Relaxed point defects in InGaP2 (P-4m2)

Each is one defect in a periodic cell, named by the atoms that it adds and removes. Nearby atoms may have rearranged, and its site needn't be the most stable one. Unless it was free, the lattice is the bulk crystal's, which may come from another functional.

Zn in place of one Ga atom (Ga11In12P24Zn, charge -1), relaxed in r2SCAN:
48
Lattice="-4.002 -8.0039 -5.7177 4.002 -8.0039 5.7177 -8.0039 4.002 5.7177" pbc="T T T"
Ga -5.998 -6.001 -2.889
Zn -2.008 -6.012 -2.85
Ga -1.999 -9.998 -2.831
P -2.001 -12.015 -1.557
P -6.001 -7.997 -1.552
P -1.998 -8.012 -1.56
P -6.001 -4.008 -1.558
P -2.001 -4.001 -1.564
In -0.013 -15.98 0.02
In -4 -12.004 0
In -0.009 -12.03 0.016
In -8.001 -7.994 -0.001
In -3.976 -8.014 -0.015
In -0.02 -8.016 -0.014
In -7.984 -3.978 0.016
In -3.977 -3.985 -0.017
In -0.023 -3.983 -0.016
P 0 -10.006 1.548
P -4.004 -6 1.535
P -0.001 -5.999 1.533
P -0.005 -14.004 1.561
P -4.014 -10.005 1.557
P -8.003 -6 1.556
P -8.008 -2.002 1.562
P -3.995 -1.994 1.554
P 0.011 -1.996 1.551
Ga -2.001 -6.001 2.843
Ga -6.014 -1.997 2.831
Ga -6.01 -10.009 2.875
Ga -1.999 -10.009 2.858
Ga 1.991 -10.019 2.881
Ga -5.997 -6.003 2.862
Ga 1.992 -6.007 2.855
Ga -1.989 -1.992 2.856
P -6.004 -12.005 4.186
P -6.001 -8.003 4.177
P -2.002 -7.998 4.157
P 2 -8.002 4.16
P -6.001 -3.996 4.163
P -2 -4.001 4.161
P -6.002 -0.002 4.167
In -3.99 -8.028 5.737
In 0.001 -8.001 5.715
In -4.003 -4.007 5.718
P -4.009 -6.002 7.272
P -0.019 -6 7.269
P -4.004 -1.998 7.265
Ga -2.011 -5.998 8.589

Zn in place of one Ga atom (Ga11In12P24Zn, charge +1), relaxed in r2SCAN:
48
Lattice="-4.002 -8.0039 -5.7177 4.002 -8.0039 5.7177 -8.0039 4.002 5.7177" pbc="T T T"
Ga -6.016 -5.996 -2.887
P -2.01 -11.994 -1.563
P -6.002 -7.992 -1.566
P -5.999 -4.003 -1.571
P -2.01 -7.991 -1.547
P -2.009 -3.984 -1.549
In -7.999 -7.987 -0.015
In -4.001 -8 -0.018
In -7.988 -3.96 -0.008
In -4 -3.986 -0.017
P -4.007 -10.001 1.546
P -0.004 -10.005 1.548
P -4.006 -5.995 1.535
P -0.003 -5.986 1.539
P -3.993 -1.989 1.545
P -0.002 -13.992 1.578
P -7.994 -5.984 1.558
P -8 -1.988 1.586
P 0.001 -1.968 1.557
Ga -9.996 -5.97 2.838
Ga -2.012 -5.996 2.844
Zn -10.001 -1.971 2.825
Ga -6 -1.984 2.838
Ga -6.005 -10.003 2.86
Ga -2.01 -10.003 2.855
Ga -5.995 -5.992 2.86
Ga -2.006 -1.991 2.858
P -1.994 -7.996 4.142
P -1.997 -3.997 4.148
P -5.999 -11.99 4.177
P -5.994 -8 4.169
P 1.989 -7.984 4.152
P -5.991 -3.989 4.163
P -5.999 0.012 4.169
In -8.017 -11.966 5.687
In -8.009 -8.015 5.68
In -3.987 -8.015 5.707
In -0.01 -7.997 5.707
In -8.011 -3.993 5.67
In -3.996 -3.999 5.702
In -0.009 -3.994 5.705
In -8.017 0.03 5.679
P -3.999 -5.997 7.281
P -0.016 -5.992 7.256
P -3.996 -1.988 7.267
Ga -6.004 -1.987 8.535
Ga -6.003 -6.002 8.558
Ga -2.001 -5.993 8.587

Zn in place of one Ga atom (Ga11In12P24Zn, atomic moments summing to 0.6 μB), relaxed in r2SCAN:
48
Lattice="-4.002 -8.0039 -5.7177 4.002 -8.0039 5.7177 -8.0039 4.002 5.7177" pbc="T T T"
Ga -6.018 -6.001 -2.88
P -2.017 -12.007 -1.562
P -6.007 -7.999 -1.557
P -2.014 -8.006 -1.556
P -6.007 -4.006 -1.562
P -2.012 -3.999 -1.554
In -0.014 -12.027 -0.018
In -8.006 -7.996 -0.006
In -3.996 -8.008 -0.011
In -7.993 -3.974 0.006
In -3.996 -3.991 -0.013
In -0.022 -3.986 -0.029
P -4.017 -10.005 1.55
P -4.011 -6 1.537
P -0.008 -6.001 1.539
P -4.003 -1.997 1.549
P -0.012 -14.002 1.573
P -0.009 -10.012 1.552
P -8.004 -5.997 1.555
P -8.01 -1.999 1.574
P -0.005 -1.987 1.555
Ga -2.014 -6.002 2.847
Zn -10.014 -1.996 2.839
Ga -6.013 -1.993 2.836
Ga -6.014 -10.009 2.865
Ga -2.015 -10.008 2.859
Ga 1.995 -10.019 2.86
Ga -10.006 -5.988 2.854
Ga -6.002 -6.002 2.861
Ga -2.01 -1.995 2.86
P -6.008 -12 4.18
P -6.002 -8.007 4.173
P -2.003 -8 4.152
P 1.985 -8.002 4.158
P -6.002 -3.998 4.163
P -2.006 -4.002 4.155
P -6.005 0.002 4.169
In -3.994 -8.025 5.724
In -0.013 -8.003 5.716
In 3.983 -7.978 5.708
In -8.024 -4.011 5.682
In -4.005 -4.005 5.711
In -0.012 -4.001 5.716
P -4.009 -6.002 7.276
P -0.022 -5.999 7.263
P -4.009 -1.998 7.267
Ga -2.011 -5.998 8.587
Ga -6.014 -2.005 8.557

C in place of one P atom (CGa12In12P23, charge +1), loosely relaxed in r2SCAN:
48
Lattice="-4.002 -8.0039 -5.7177 4.002 -8.0039 5.7177 -8.0039 4.002 5.7177" pbc="T T T"
Ga -1.954 -10.035 -2.754
Ga -6.486 -5.986 -2.552
Ga -2.274 -5.999 -2.642
P -6.017 -8.006 -1.517
P -2.011 -8.013 -1.459
P -6.005 -3.969 -1.516
P -2.009 -3.975 -1.463
P -1.847 -12.043 -1.41
In -8.14 -4.023 -0.112
In -3.942 -11.977 -0.014
In -4.007 -7.999 0.07
In -0.002 -8.019 0.09
In -4.002 -4.015 0.06
In -0.015 -3.979 0.104
In -11.758 -3.791 0.171
P -8.958 -1.992 1.109
P -8.048 -5.95 1.52
P 0.047 -10.069 1.6
P -3.996 -10.016 1.558
P -3.986 -5.992 1.581
P 0.045 -6.004 1.63
P -3.975 -1.989 1.563
P 0.061 -1.929 1.618
Ga -6.02 -10.014 2.81
Ga -1.989 -9.991 2.832
Ga -6.035 -5.978 2.772
Ga 2.023 -9.969 2.942
Ga -1.978 -6.005 2.896
Ga -1.958 -2.009 2.87
Ga 2.052 -6.002 2.953
Ga -5.688 -1.992 3.142
P -6.058 -12.081 4.004
P -6.04 -7.955 4.005
P -1.976 -8.026 4.181
P -6.053 -4.027 4.164
P -1.978 -3.996 4.186
P -6.07 0.036 4.172
P 2.151 -7.975 4.302
In -4.085 -8.001 5.562
In 0.058 -8.019 5.691
In -4.002 -4.021 5.718
In -4.054 0.01 5.765
In -7.745 -8.205 5.88
C -6.843 -9.999 6.863
P -4.093 -6.064 7.195
P -0.092 -6.013 7.217
P -4.03 -2.016 7.247
Ga -2.119 -6.042 8.468

C in place of one P atom (CGa12In12P23, charge +3), loosely relaxed in r2SCAN:
48
Lattice="-4.002 -8.0039 -5.7177 4.002 -8.0039 5.7177 -8.0039 4.002 5.7177" pbc="T T T"
Ga -6.116 -5.894 -3.181
P -5.968 -7.856 -1.697
P -5.973 -4.027 -1.677
P -1.941 -7.938 -1.45
P -1.955 -4.001 -1.494
P -1.958 -13.136 -0.637
In -7.959 -7.974 -0.081
In -7.949 -4.029 -0.093
In -0.072 -15.762 -0.008
In -4.073 -7.94 -0.03
In -4.033 -4.029 -0.021
C -1.125 -13.859 0.7
P -4.008 -9.957 1.513
P -7.934 -6.002 1.535
P -7.863 -2.017 1.481
P -3.958 -2.019 1.524
P 0.018 -1.827 1.542
P -0.027 -10.003 1.607
P -3.976 -5.989 1.558
P 0.087 -5.934 1.65
Ga -9.93 -5.486 2.546
Ga -5.981 -10.026 2.84
Ga -2.056 -9.986 2.862
Ga -1.971 -5.97 2.864
Ga -5.951 -5.949 2.888
Ga -5.902 -1.991 2.87
Ga -1.985 -1.914 2.863
Ga -9.427 -1.968 3.168
P -5.951 -8.015 4.139
P -2.003 -7.984 4.12
P -1.944 -3.94 4.118
P -6.045 -11.959 4.214
P 1.955 -8.181 4.172
P -5.947 -3.977 4.18
P -6.009 -0.007 4.188
In -3.939 -7.96 5.72
In -0.074 -8.026 5.724
In -3.932 -3.987 5.706
In -7.716 -7.929 5.842
In -7.857 -3.952 5.807
In -0.134 -4.011 5.839
In -7.918 0.07 5.802
P -3.946 -1.974 7.244
P -4.05 -5.984 7.26
P -0.272 -6.046 7.307
Ga -5.998 -6.084 8.557
Ga -5.87 -2.207 8.58
Ga -2.158 -6 8.672

C in place of one P atom (CGa12In12P23, atomic moments summing to 0.5 μB), loosely relaxed in r2SCAN:
48
Lattice="-4.002 -8.0039 -5.7177 4.002 -8.0039 5.7177 -8.0039 4.002 5.7177" pbc="T T T"
In -3.915 -7.848 -5.417
C -3.68 -6.703 -3.441
Ga -2.11 -9.948 -2.961
Ga -5.603 -6.189 -2.805
P -2.638 -7.743 -2.136
P -2.07 -11.948 -1.583
P -5.918 -4.093 -1.583
P -2.005 -3.881 -1.583
P -6.078 -8.105 -1.468
In -0.291 -8.003 -0.17
In -4.035 -8.027 0.009
In -7.949 -4.004 -0.049
In -3.981 -3.989 0.015
P -0.015 -6.053 1.512
P -8.038 -5.974 1.549
P -0.087 -2.101 1.487
P -7.957 -1.952 1.472
P -3.951 -10.016 1.57
P 0.06 -9.971 1.588
P -3.992 -6.009 1.55
P -3.99 -2.015 1.575
Ga -10.004 -1.631 2.594
Ga -6.017 -5.962 2.829
Ga -6.001 -1.985 2.849
Ga -1.949 -10.062 2.892
Ga -5.98 -10.031 2.86
Ga -1.985 -6.023 2.857
Ga 2 -5.993 2.863
Ga -2 -2.06 2.905
P -5.942 -8 4.134
P -6.014 0.01 4.149
P -6.018 -11.98 4.238
P -1.925 -8.024 4.16
P -2.017 -4.053 4.206
P -6.1 -3.984 4.161
P 2.11 -7.892 4.293
In -7.993 -7.752 5.545
In -3.921 -7.938 5.689
In -4.067 -3.974 5.712
In -8.018 -0.065 5.664
In 0.045 -7.988 5.768
In -0.009 -4.049 5.781
In -4.068 0.009 5.751
P -3.922 -5.96 7.272
P -4.004 -1.987 7.285
P 0.203 -6.021 7.356
Ga -1.899 -5.965 8.603
Ga -5.882 -5.857 8.643

C in place of one P atom (CGa12In12P23, charge +2, atomic moments summing to 0.5 μB), loosely relaxed in r2SCAN:
48
Lattice="-4.002 -8.0039 -5.7177 4.002 -8.0039 5.7177 -8.0039 4.002 5.7177" pbc="T T T"
Ga -6.094 -5.897 -3.226
P -5.975 -7.856 -1.698
P -5.972 -4.029 -1.69
P -1.941 -7.952 -1.462
P -1.959 -4.011 -1.502
P -1.903 -13.031 -0.675
In -7.961 -7.986 -0.07
In -7.95 -4.026 -0.107
In -0.107 -15.742 0.006
In -4.074 -7.947 -0.03
In -4.043 -4.02 -0.025
C -1.069 -13.827 0.701
P -4.019 -9.961 1.515
P -7.931 -5.995 1.533
P -7.861 -2.015 1.477
P -3.955 -2.005 1.518
P 0.01 -1.834 1.533
P -0.016 -10.006 1.587
P -3.988 -5.984 1.554
P 0.079 -5.943 1.643
Ga -9.939 -5.517 2.549
Ga -2.043 -9.984 2.844
Ga -5.992 -10.012 2.85
Ga -5.957 -5.963 2.906
Ga -1.98 -5.97 2.855
Ga -5.898 -1.99 2.867
Ga -1.985 -1.922 2.87
Ga -9.438 -1.977 3.155
P -1.992 -7.985 4.115
P -1.949 -3.945 4.128
P -6.059 -11.955 4.225
P 1.964 -8.203 4.165
P -5.96 -8.009 4.164
P -5.945 -3.973 4.183
P -6.01 -0.003 4.187
In -3.933 -7.958 5.701
In -0.046 -7.997 5.712
In -3.933 -3.98 5.725
In -7.863 -3.962 5.806
In -0.104 -4.022 5.825
In -7.922 0.062 5.801
In -7.715 -8.016 5.913
P -4.05 -5.995 7.261
P -0.268 -6.035 7.309
P -3.974 -1.974 7.266
Ga -6.009 -6.087 8.554
Ga -5.909 -2.208 8.64
Ga -2.153 -5.988 8.67

C in place of one P atom (CGa24In24P47, charge -1), relaxed in r2SCAN:
96
Lattice="0 8.0039 11.4355 8.0039 -12.0059 0 8.0039 12.0059 0" pbc="T T T"
In 4.004 -4.007 0.007
In 12.01 -4.003 0.005
In 8.007 4.008 0.005
In 8.009 8.045 0.005
In 8.007 -11.762 0.193
In 8.009 -8.245 0.2
P 8.01 -6.056 1.539
P 4.002 -1.998 1.545
P 8.009 -2.023 1.536
P 12.014 -1.995 1.544
P 8.007 1.998 1.549
P 3.999 5.997 1.548
P 8.007 6.022 1.548
P 8.007 10.058 1.535
C 8.007 -10.006 1.561
P 3.915 2.002 1.561
P 12.099 2.002 1.56
P 12.018 5.994 1.552
Ga 1.704 2.001 2.682
Ga 14.309 2.001 2.683
Ga 5.956 2.002 2.84
Ga 10.055 2.004 2.84
Ga 6.025 -6.015 2.868
Ga 9.995 -6.015 2.868
Ga 6.005 -2.002 2.852
Ga 10.01 -2.003 2.854
Ga 6 6.005 2.858
Ga 10.013 6.007 2.859
Ga 6.019 10.017 2.861
Ga 9.994 10.017 2.86
P 1.972 0.037 4.117
P 14.042 0.037 4.118
P 1.972 3.961 4.126
P 14.042 3.963 4.124
P 6.009 -4.003 4.165
P 10.008 -4.003 4.168
P 6 0.002 4.158
P 10.014 0.003 4.157
P 5.999 4 4.166
P 10.022 4.001 4.164
P 6.006 8.007 4.167
P 10.014 8.009 4.168
In 8.007 -7.989 5.71
In 8.007 -3.996 5.725
In 3.97 0.016 5.68
In 8.007 -0.002 5.707
In 12.043 0.015 5.68
In 3.97 3.983 5.695
In 8.01 3.99 5.707
In 12.048 3.984 5.698
In 4.004 8.005 5.723
In 8.009 8 5.716
In 12.014 8.005 5.725
In 8.007 11.993 5.701
P 8.01 -6 7.276
P 8.007 -1.993 7.267
P 4.012 1.99 7.273
P 8.007 1.994 7.264
P 12.003 1.989 7.272
P 3.986 5.996 7.267
P 8.006 5.992 7.26
P 12.028 5.996 7.269
P 4.006 10.019 7.255
P 8.009 10.002 7.265
P 12.008 10.019 7.255
P 8.008 14.005 7.257
Ga 6.004 -1.993 8.594
Ga 10.009 -1.992 8.593
Ga 6.02 1.969 8.599
Ga 9.994 1.968 8.599
Ga 1.99 6.033 8.61
Ga 6 5.995 8.573
Ga 10.012 5.995 8.574
Ga 14.025 6.032 8.608
Ga 6.004 10.008 8.572
Ga 10.011 10.006 8.575
Ga 6.008 14.009 8.575
Ga 10.005 14.007 8.576
P 6.064 -0.021 9.936
P 9.954 -0.021 9.937
P 2.004 4.006 9.886
P 6.004 3.991 9.884
P 10.01 3.991 9.883
P 14.013 4.007 9.887
P 1.953 8.033 9.932
P 5.997 8.002 9.881
P 10.017 8 9.883
P 14.062 8.031 9.93
P 6.005 12.006 9.889
P 10.011 12.006 9.89
In 8.007 3.955 11.434
In 3.989 8.024 11.432
In 8.006 7.997 11.429
In 12.027 8.026 11.432
In 3.99 11.988 11.431
In 12.027 11.988 11.432

Sn in place of one P atom (Ga12In12P23Sn, charge -1), loosely relaxed in r2SCAN:
48
Lattice="-4.002 -8.0039 -5.7177 4.002 -8.0039 5.7177 -8.0039 4.002 5.7177" pbc="T T T"
Ga -2.011 -9.978 -2.871
Ga -6.133 -6 -2.787
P -2.02 -11.977 -1.601
P -6.041 -8.027 -1.509
P -1.946 -8.018 -1.509
P -6.056 -3.974 -1.508
P -1.951 -3.975 -1.511
In -3.981 -12.016 0
In -8.016 -8.015 0.038
In -3.991 -7.998 -0.019
In -8.043 -3.968 0.032
In -3.994 -3.993 -0.033
P -4.008 -10.004 1.535
P -0.021 -9.984 1.541
P -3.982 -5.986 1.519
P -3.966 -2.004 1.543
P 0.01 -2.023 1.543
Sn 0.005 -14.009 1.559
P -8.003 -5.988 1.553
P 0.004 -6.006 1.563
P -7.934 -1.983 1.586
Ga 1.962 -10.033 2.834
Ga -5.973 -5.984 2.825
Ga -6.007 -10.015 2.85
Ga -2.013 -10.008 2.855
Ga -2 -6.004 2.858
Ga 1.992 -6.008 2.873
Ga -9.875 -1.991 2.945
Ga -5.942 -1.998 2.86
Ga -1.979 -1.997 2.858
P -5.988 -12.042 4.118
P -5.975 -7.976 4.105
P 1.969 -8.043 4.112
P -2.004 -8.005 4.164
P -5.981 -4 4.164
P -1.992 -4.003 4.166
P -5.993 -0.003 4.172
In -8.001 -7.91 5.612
In -4.013 -8.018 5.713
In 0.016 -8.009 5.708
In -7.968 -4.001 5.747
In -3.987 -4.013 5.722
In -7.976 -0.006 5.751
P -4.037 -6.018 7.259
P -0.06 -6.018 7.259
P -4.019 -2.017 7.282
Ga -2.031 -6.025 8.548
In -4.015 -4.1 11.333

Sn in place of one P atom (Ga12In12P23Sn, charge +1), relaxed in r2SCAN:
48
Lattice="-4.002 -8.0039 -5.7177 4.002 -8.0039 5.7177 -8.0039 4.002 5.7177" pbc="T T T"
Sn -4.014 -5.992 -3.984
Ga -6.254 -5.989 -2.731
P -2.106 -11.999 -1.671
P -6.069 -8.013 -1.491
P -1.959 -8.019 -1.481
P -6.085 -3.976 -1.482
P -1.966 -3.959 -1.471
In -4.016 -7.984 -0.014
In -4.024 -3.991 -0.002
In 0.028 -3.922 0.043
In -8.056 -3.971 0.073
P -0.032 -10.2 1.544
P -4.001 -10.013 1.491
P -4.003 -5.992 1.524
P -0.035 -6.013 1.511
P -8.006 -5.992 1.569
P -7.93 -1.977 1.594
P -3.997 -1.996 1.556
P -0.009 -1.816 1.554
Ga -5.982 -10.019 2.79
Ga -5.982 -5.979 2.831
Ga -2.019 -6.004 2.84
Ga -9.999 -5.927 2.84
Ga -2.056 -10.045 2.858
Ga -5.963 -1.997 2.894
Ga -2.025 -1.961 2.868
Ga -9.787 -1.978 3.014
P -5.951 -12.011 4.097
P -5.928 -8.016 4.083
P -2.005 -8.02 4.124
P 1.881 -8.033 4.052
P -1.999 -3.995 4.129
P -5.991 -4.016 4.174
P -6.006 0.014 4.186
In -8.028 -7.989 5.383
In -3.983 -8.021 5.716
In -0.032 -8.024 5.716
In -7.968 -4.092 5.747
In -3.984 -4.01 5.702
In -0.023 -4.019 5.701
In -4.042 -0.006 5.773
P -4.03 -6.013 7.248
P -0.091 -6.015 7.242
P -4.018 -2.025 7.269
Ga -6.014 -6.078 8.539
Ga -6.049 -2.019 8.501
Ga -2.05 -6.033 8.552
In -4.046 -4.003 11.123

Sn in place of one P atom (Ga12In12P23Sn, charge +3, atomic moments summing to 1.2 μB), relaxed in r2SCAN:
48
Lattice="-4.002 -8.0039 -5.7177 4.002 -8.0039 5.7177 -8.0039 4.002 5.7177" pbc="T T T"
Sn -3.974 -6.021 -3.918
Ga -6.365 -5.995 -2.682
P -2.091 -12.004 -1.637
P -6.035 -8.014 -1.522
P -1.972 -8.02 -1.497
P -6.029 -3.984 -1.521
P -1.965 -3.96 -1.496
In -4.009 -7.984 0.021
In -4.003 -4.012 0.027
In -8.04 -8.003 0.057
In -8.027 -4.003 0.068
P -4.002 -10.009 1.511
P -3.997 -6.003 1.549
P -0.021 -6 1.549
P -3.983 -2.001 1.547
P -0.02 -10.135 1.577
P -7.986 -5.999 1.572
P -7.89 -1.983 1.556
P 0.001 -1.871 1.587
Ga -5.988 -10.005 2.8
Ga -9.972 -5.952 2.842
Ga -5.978 -5.984 2.849
Ga -2.057 -10.019 2.857
Ga -2.013 -6.003 2.857
Ga -5.927 -2.009 2.898
Ga -2.029 -1.988 2.87
Ga -9.63 -1.984 3.078
P -5.922 -11.999 4.108
P -5.93 -8.025 4.117
P -1.995 -8.016 4.13
P 1.916 -8.024 4.081
P -2.006 -3.997 4.134
P -5.991 -4.014 4.173
P -5.987 0.01 4.164
In -8.022 -7.843 5.413
In -3.963 -7.997 5.71
In -0.025 -8.039 5.706
In -3.981 -4 5.708
In -0.032 -3.988 5.701
In -7.943 -4.042 5.76
In -7.945 0.045 5.756
P -4.01 -6.004 7.243
P -0.092 -6.008 7.207
P -4.001 -2.016 7.266
Ga -5.978 -6.052 8.532
Ga -6.013 -2.012 8.513
Ga -2.044 -6.026 8.557
In -4.015 -4.161 11.132

Sn in place of one P atom (Ga12In12P23Sn, atomic moments summing to 0.6 μB), loosely relaxed in r2SCAN:
48
Lattice="-4.002 -8.0039 -5.7177 4.002 -8.0039 5.7177 -8.0039 4.002 5.7177" pbc="T T T"
Ga -6.2 -5.998 -2.761
P -2.07 -11.993 -1.637
P -6.06 -8.022 -1.504
P -1.96 -8.017 -1.501
P -6.077 -3.976 -1.502
P -1.969 -3.967 -1.501
In -4.01 -7.992 -0.021
In -8.055 -3.969 0.048
In -4.017 -3.993 -0.023
In 0.018 -3.966 0.029
P -0.037 -10.073 1.535
P -4.014 -10.008 1.509
P -3.999 -5.99 1.518
P -0.023 -6.006 1.529
P -3.984 -2.001 1.544
P -0.002 -1.935 1.547
Sn -0.015 -14.004 1.632
P -8.012 -5.99 1.557
P -7.939 -1.981 1.589
Ga 1.966 -10.054 2.821
Ga -6.005 -10.012 2.815
Ga -10.011 -5.954 2.845
Ga -5.984 -5.978 2.823
Ga -2.015 -6.004 2.844
Ga 1.961 -6.02 2.829
Ga -2.045 -10.025 2.852
Ga -5.955 -1.996 2.872
Ga -2.005 -1.984 2.861
Ga -9.844 -1.985 2.971
P -5.976 -12.021 4.103
P -5.958 -7.992 4.089
P -2.016 -8.012 4.141
P 1.918 -8.041 4.084
P -2.004 -4.002 4.146
P -5.991 -4.005 4.165
P -6.005 0.005 4.175
In -8.021 -7.942 5.495
In -4.007 -8.02 5.713
In -0.021 -8.016 5.71
In -7.975 -4.04 5.74
In -3.993 -4.009 5.71
In -0.009 -4.017 5.708
In -4.034 -0.008 5.761
P -0.084 -6.017 7.249
P -4.041 -6.015 7.25
P -4.031 -2.02 7.274
Ga -2.047 -6.027 8.549
In -4.037 -4.063 11.224

Sn in place of one P atom (Ga12In12P23Sn, charge +2, atomic moments summing to 0.6 μB), relaxed in r2SCAN:
48
Lattice="-4.002 -8.0039 -5.7177 4.002 -8.0039 5.7177 -8.0039 4.002 5.7177" pbc="T T T"
Sn -4.013 -6.015 -3.966
Ga -6.28 -5.989 -2.656
P -2.104 -12.005 -1.669
P -6.082 -8.018 -1.482
P -1.989 -8.028 -1.487
P -6.068 -3.966 -1.477
P -1.979 -3.953 -1.496
In -4.031 -7.988 0.014
In -4.019 -3.994 0.018
In -8.063 -3.985 0.067
P -0.034 -10.186 1.539
P -4 -10.018 1.5
P -4.007 -5.992 1.534
P -0.042 -6.002 1.509
P -8.014 -5.992 1.569
P -7.951 -1.977 1.574
P -4.007 -1.994 1.559
P -0.025 -1.816 1.555
Ga -5.985 -10.017 2.789
Ga -5.99 -5.981 2.832
Ga -2.02 -6.001 2.843
Ga -10.007 -5.941 2.833
Ga -2.052 -10.036 2.857
Ga -5.967 -2.001 2.895
Ga -2.035 -1.963 2.874
Ga -9.72 -1.986 3.079
P 1.89 -8.039 4.044
P -5.939 -12.018 4.084
P -5.932 -8.016 4.081
P -1.997 -8.016 4.123
P -2.002 -3.992 4.128
P -6.007 -4.015 4.167
P -6.01 0.016 4.164
In -8.026 -7.98 5.388
In -3.981 -8.01 5.696
In -0.022 -8.035 5.706
In -7.969 -4.077 5.749
In -3.987 -4 5.692
In -0.021 -4.008 5.698
In -4.069 -0.01 5.79
In -7.971 0.083 5.756
P -4.007 -6.011 7.226
P -0.045 -6.018 7.223
P -4.02 -2.029 7.27
Ga -5.996 -6.065 8.51
Ga -2.024 -6.032 8.535
Ga -6.054 -2.021 8.496
In -4.035 -4.013 11.107

Ni in place of one Ga atom (Ga11In12NiP24, charge -1, atomic moments summing to 1.6 μB), relaxed in r2SCAN:
48
Lattice="-4.002 -8.0039 -5.7177 4.002 -8.0039 5.7177 -8.0039 4.002 5.7177" pbc="T T T"
In -4.019 -7.96 -5.672
Ga -6.042 -6.002 -2.882
Ga -1.998 -9.96 -2.84
P -1.995 -11.997 -1.55
P -6.007 -8 -1.551
P -2.002 -7.897 -1.644
P -2.004 -4.11 -1.647
P -6.014 -4.008 -1.55
In -3.956 -4.011 -0.052
In -0.051 -4.001 -0.051
In -3.997 -11.996 0.004
In -0.017 -12.043 0.047
In -7.999 -7.996 0.017
In -3.955 -8.002 -0.049
In -0.051 -8.006 -0.046
In -7.986 -3.952 0.049
P -0.007 -9.997 1.542
P -4.008 -6.008 1.53
P 0 -6.002 1.524
P -3.96 -2.016 1.533
P 0.014 -2.007 1.534
P -0.015 -14.004 1.641
P -4.009 -9.988 1.552
P -7.994 -5.99 1.565
P -7.993 -1.998 1.649
Ni -10.009 -2.003 2.721
Ga -2.004 -6.002 2.838
Ga -5.96 -2.007 2.835
Ga -5.997 -10 2.894
Ga -2 -10.011 2.863
Ga 1.987 -10.043 2.887
Ga -5.991 -6.004 2.876
Ga 1.99 -6.002 2.855
Ga -1.974 -1.995 2.854
P -6.005 -12 4.206
P -6.002 -8.003 4.206
P -2.011 -8.001 4.161
P 2.003 -8.004 4.169
P -6 -3.998 4.174
P -1.998 -4.002 4.162
P -5.997 -0.01 4.178
In -0.003 -8.006 5.716
In -4 -4.011 5.728
In -3.987 -8.044 5.768
P -4.018 -6.008 7.284
P -0.05 -5.998 7.266
P -3.997 -2.003 7.281
Ga -2.024 -6.001 8.607

Ni in place of one Ga atom (Ga11In12NiP24, charge +1, atomic moments summing to 1.5 μB), loosely relaxed in r2SCAN:
48
Lattice="-4.002 -8.0039 -5.7177 4.002 -8.0039 5.7177 -8.0039 4.002 5.7177" pbc="T T T"
Ga -5.99 -5.996 -2.846
P -2.024 -7.877 -1.659
P -6.009 -8.007 -1.561
P -2.007 -4.126 -1.648
P -2.004 -11.996 -1.544
P -5.999 -3.991 -1.547
In -8 -8.005 0.009
In -3.996 -7.987 -0.021
In -7.999 -3.972 0.025
In -3.983 -4.017 -0.013
P -3.986 -9.992 1.536
P -0.01 -10 1.542
P -4.005 -6.006 1.547
P -4.014 -2.012 1.537
P -0.028 -2.001 1.537
P -7.997 -5.995 1.562
P -0.016 -6.006 1.556
P 0.098 -14.004 1.663
P -8.112 -2.006 1.68
Ga -10.014 -5.984 2.817
Ni -10.013 -2 2.836
Ga -5.986 -9.996 2.859
Ga -2.003 -10.001 2.867
Ga -5.997 -6.001 2.869
Ga -2.021 -6.012 2.875
Ga -6.014 -2.005 2.862
Ga -2.021 -2.005 2.865
P -5.985 -11.991 4.175
P -5.996 -8.008 4.179
P -2.004 -8.016 4.181
P 2.003 -8.014 4.175
P -6.004 -4.005 4.172
P -2.009 -4.004 4.163
P -5.995 0 4.166
In -7.989 -11.98 5.72
In -7.995 -8.022 5.72
In -4.007 -8.027 5.741
In -0.001 -8.003 5.726
In -8.033 -3.982 5.673
In -4.001 -3.999 5.722
In -0.01 -3.996 5.719
In -8.023 -0.016 5.681
P -3.981 -6.008 7.282
P 0.021 -5.994 7.264
P -3.998 -1.998 7.284
Ga -5.993 -6.026 8.548
Ga -1.975 -5.999 8.592
Ga -6.01 -2.007 8.555

Ni in place of one Ga atom (Ga11In12NiP24, charge +3), relaxed in r2SCAN:
48
Lattice="-4.002 -8.0039 -5.7177 4.002 -8.0039 5.7177 -8.0039 4.002 5.7177" pbc="T T T"
P -3.898 -5.991 -3.995
Ga -6.02 -5.992 -2.806
P -2.044 -7.886 -1.751
P -2.016 -4.111 -1.747
P -6.018 -8.022 -1.582
P -2.012 -12.009 -1.534
P -6.006 -3.977 -1.544
In -7.993 -8.017 0.029
In -4.012 -7.989 -0.021
In -11.97 -3.994 0.003
In -3.996 -4.03 -0.013
In -8.008 -3.995 0.058
P -3.981 -9.992 1.529
P -0.024 -9.984 1.542
P -3.997 -6.011 1.535
P -4.01 -2.011 1.511
P -0.042 -2.02 1.53
P -7.993 -6.009 1.579
P -0.027 -6.01 1.552
P -8.121 -1.994 1.747
Ga -10.027 -6.04 2.798
Ni -10.013 -2 2.837
Ga -5.973 -9.983 2.861
Ga -2.012 -9.987 2.87
Ga -5.987 -6.015 2.871
Ga -2.027 -6.015 2.88
Ga -5.965 -2.013 2.893
Ga -2.032 -2.023 2.859
P -5.966 -11.98 4.184
P -5.994 -8.008 4.195
P -2.011 -8.018 4.193
P 2.012 -8.004 4.181
P -6.004 -4.016 4.163
P -2.018 -4.009 4.155
P -5.982 0.001 4.154
In -7.993 -8.001 5.726
In 0.001 -7.992 5.718
In -8.032 -3.976 5.659
In -3.994 -3.991 5.729
In -0.022 -3.993 5.72
In -8.02 -0.034 5.66
In -4.014 -7.996 5.756
P -3.963 -5.991 7.299
P 0.031 -5.991 7.258
P -3.993 -2.003 7.301
Ga -5.994 -5.973 8.517
Ga -6.01 -2.004 8.548
Ga -1.949 -5.987 8.601
